Relaxed surfaces of Cu2HfTe3 (C2/m)

Miller indices refer to the conventional cell with roughly a = 20.3 Å, b = 4.0 Å, c = 7.3 Å, beta = 98.6°. A slab's termination, or an adsorbate's site, needn't be the most stable one. Unless it was free, the lattice is the bulk crystal's, which may come from another functional.

A (110) slab (12 Cu, 6 Hf and 18 Te atoms), relaxed in r2SCAN+rVV10:
36
Lattice="7.2447 0 0 -1.4894 10.2106 0 0 0 26.2479" pbc="T T F"
Te 1.579 1.573 6.941
Te 4.755 4.621 7.931
Hf -0.379 2.786 8.332
Cu 2.549 3.386 8.371
Te -0.059 7.914 8.694
Cu 0.88 0.287 9.195
Cu 4.956 8.646 9.519
Te 5.504 0.784 9.584
Cu 3.459 4.782 10.233
Te 0.92 4.198 10.29
Hf 5.872 6.196 10.393
Te 3.34 7.301 10.861
Te 2.333 0.451 11.355
Hf -0.09 1.655 11.8
Cu 2.49 2.927 12.045
Te 4.942 3.725 12.137
Te 0.06 7.037 12.763
Cu 4.814 7.634 12.978
Cu -0.548 9.572 13.269
Te 4.206 10.168 13.485
Te 0.813 3.27 14.111
Cu 3.266 4.068 14.203
Hf 5.845 5.34 14.448
Te 3.422 6.544 14.893
Te 0.925 9.905 15.387
Hf -0.116 0.799 15.855
Cu 2.296 2.213 16.015
Te 4.835 2.797 15.958
Te 0.252 6.211 16.664
Cu -0.69 8.559 16.728
Cu 4.876 6.708 17.053
Te 4.325 9.291 17.554
Cu 3.206 3.609 17.877
Hf 6.134 4.209 17.916
Te 1 2.374 18.317
Te 4.176 5.422 19.307

A (010) slab (24 Cu, 12 Hf and 36 Te atoms), relaxed in r2SCAN+rVV10:
72
Lattice="7.2447 0 0 -2.9789 20.0152 0 0 0 25.1293" pbc="T T F"
Te 4.21 8.261 6.971
Te 0.056 11.754 6.971
Te 5.861 1.682 7.268
Te 1.041 5.081 7.265
Te 3.225 14.934 7.265
Te -1.596 18.333 7.268
Cu 0.921 0.777 7.855
Cu 3.345 19.238 7.855
Cu 3.247 6.18 7.978
Cu 1.019 13.835 7.978
Hf 6.179 6.776 8.073
Hf -1.913 13.24 8.073
Hf -0.054 2.964 9.286
Hf 4.32 17.051 9.286
Te 2.477 1.782 9.495
Cu 2.348 4.377 9.464
Cu 4.867 8.961 9.488
Cu -0.601 11.054 9.488
Cu 1.918 15.638 9.464
Te 1.789 18.233 9.495
Te 4.882 4.945 9.646
Te -0.616 15.07 9.646
Te 0.181 8.523 9.752
Te 4.084 11.492 9.752
Te 5.726 1.603 11.392
Te -1.46 18.412 11.392
Cu 0.974 0.999 11.472
Te 0.823 5.009 11.536
Te 3.443 15.007 11.536
Cu 3.292 19.016 11.472
Cu 3.293 5.758 11.625
Te 3.399 8.322 11.558
Te 0.867 11.693 11.558
Cu 0.973 14.257 11.625
Hf 5.855 7.097 11.718
Hf -1.589 12.918 11.718
Hf -0.1 2.91 13.411
Hf 4.366 17.105 13.411
Cu 2.463 4.249 13.505
Cu 1.803 15.766 13.505
Te 2.357 1.685 13.571
Te 4.932 4.999 13.593
Te -0.666 15.016 13.593
Te 1.909 18.33 13.571
Te 0.029 8.404 13.737
Cu 4.781 9.008 13.657
Cu -0.515 11.007 13.657
Te 4.236 11.611 13.737
Te 5.574 1.485 15.377
Te -1.308 18.53 15.377
Te 0.874 5.063 15.483
Te 3.392 14.952 15.483
Cu 0.888 1.047 15.641
Te 3.279 8.226 15.634
Te 0.987 11.789 15.634
Cu 3.378 18.968 15.641
Cu 3.408 5.63 15.665
Cu 0.858 14.385 15.665
Hf 5.81 7.044 15.844
Hf -1.544 12.972 15.844
Hf -0.424 3.232 17.057
Hf 4.69 16.783 17.057
Cu 2.508 3.828 17.151
Cu 1.758 16.187 17.151
Cu 4.834 9.231 17.274
Cu -0.568 10.785 17.274
Te 4.715 4.926 17.865
Te -0.106 8.326 17.861
Te 4.372 11.689 17.861
Te -0.449 15.089 17.865
Te 1.545 1.747 18.159
Te 2.721 18.268 18.159

A (310) slab (12 Cu, 6 Hf and 18 Te atoms), relaxed in r2SCAN+rVV10:
36
Lattice="7.2447 0 0 -1.4894 11.7085 0 0 0 23.6675" pbc="T T F"
Te 2.198 0.48 7.274
Te 0.689 4.193 7.389
Te -0.012 8.168 7.42
Cu 2.99 4.828 8.277
Hf 0.029 1.569 8.439
Cu 5.034 8.747 8.417
Hf 5.982 6.073 8.668
Cu -0.51 10.489 8.786
Cu 2.492 2.482 8.878
Te 4.907 3.274 9.144
Te 4.159 11.056 9.141
Te 3.391 7.085 9.238
Te 0.873 10.009 10.914
Te 0.884 2.176 11.069
Te 0.111 6.123 11.082
Cu 3.362 2.876 11.277
Cu 4.835 6.626 11.367
Hf 5.676 11.049 11.579
Hf 5.835 3.955 12.089
Cu -0.569 8.379 12.3
Cu 2.394 0.42 12.39
Te 4.871 1.12 12.599
Te 4.155 8.881 12.586
Te 3.393 4.995 12.754
Te 0.875 7.919 14.429
Te 0.849 0.022 14.524
Te 0.106 3.949 14.526
Cu 3.263 0.814 14.789
Cu 4.776 4.516 14.882
Hf 5.529 8.932 14.999
Hf 5.726 1.727 15.229
Cu -0.768 6.258 15.25
Cu 1.276 10.176 15.39
Te 4.278 6.836 16.248
Te 3.577 10.811 16.278
Te 3.557 2.816 16.393

A (111) slab (12 Cu, 6 Hf and 18 Te atoms), relaxed in r2SCAN+rVV10:
36
Lattice="8.3008 0 0 -0.3111 10.3139 0 0 0 25.0649" pbc="T T F"
Te 3.427 4.071 7.161
Te 6.943 0.601 8.041
Hf 4.653 1.978 8.435
Cu 1.421 4.123 8.692
Te 2.664 0.106 8.772
Cu 3 7.982 8.975
Te 0.881 6.65 9.239
Te 5.337 7.101 9.21
Cu 4.796 9.656 9.627
Cu 7.331 2.321 9.818
Hf 3.318 5.452 9.979
Te 1.277 2.937 10.935
Te 5.053 3.178 10.871
Hf 3.206 0.69 11.554
Cu 1.183 6.86 11.831
Cu 7.296 3.518 12.05
Te 5.146 9.554 12.197
Te 0.685 9.438 12.258
Te 3.428 6.057 12.807
Te 7.268 5.941 12.868
Cu 5.429 1.663 13.015
Cu 2.931 8.634 13.233
Hf 1.218 4.491 13.51
Te 3.147 2.244 14.13
Te 7.672 2.003 14.194
Hf 0.796 10.043 15.086
Cu 5.394 2.86 15.247
Cu 7.618 5.839 15.438
Te 3.233 8.845 15.825
Te 7.077 8.394 15.855
Cu 1.113 7.513 16.09
Te 1.76 5.075 16.293
Cu 3.003 1.058 16.373
Hf 8.073 3.203 16.63
Te 5.782 4.58 17.024
Te 0.997 1.11 17.904

A (311) slab (16 Cu, 8 Hf and 24 Te atoms), relaxed in r2SCAN+rVV10:
48
Lattice="8.3008 0 0 1.6666 11.6846 0 0 0 26.7127" pbc="T T F"
Cu 7.385 0.293 8.212
Te 0.956 4.231 8.346
Te 4.958 0.344 8.503
Te 5.307 4.44 8.45
Cu 3.048 5.546 8.615
Te 1.45 0.337 8.76
Hf 3.192 2.773 8.937
Te 2.628 8.051 8.938
Te 7.035 8.054 8.88
Hf 4.912 9.699 9.122
Cu 4.895 6.822 9.642
Cu 6.716 0.483 10.51
Cu 7.185 9.988 10.582
Cu 1.229 3.811 10.893
Te 7.256 2.714 11.538
Te 3.365 2.582 11.705
Hf 1.041 0.945 11.791
Hf 2.976 7.779 11.76
Te 4.77 10.285 11.858
Te 9.349 10.174 11.964
Te 5.126 6.125 12.127
Te 8.993 6.156 12.069
Cu 2.876 4.983 12.716
Cu 6.972 10.347 13.167
Cu 5.131 8.279 13.545
Cu 7.561 1.957 13.997
Te 1.444 0.785 14.643
Te 5.31 0.816 14.586
Te 2.754 8.452 14.749
Hf 1.094 5.996 14.922
Te 7.332 8.341 14.855
Te 7.072 4.359 15.008
Hf 9.127 10.847 14.953
Te 3.181 4.227 15.175
Cu 0.906 3.13 15.819
Cu 4.918 8.637 16.131
Cu 3.72 6.458 16.202
Cu 5.541 0.119 17.071
Hf 7.191 8.926 17.591
Hf 7.244 4.168 17.776
Te 5.068 10.572 17.833
Te 9.475 10.575 17.775
Te 8.986 6.604 17.953
Cu 7.388 1.395 18.098
Te 5.478 6.597 18.21
Te 5.13 2.501 18.262
Te 1.18 2.71 18.367
Cu 3.051 6.648 18.501
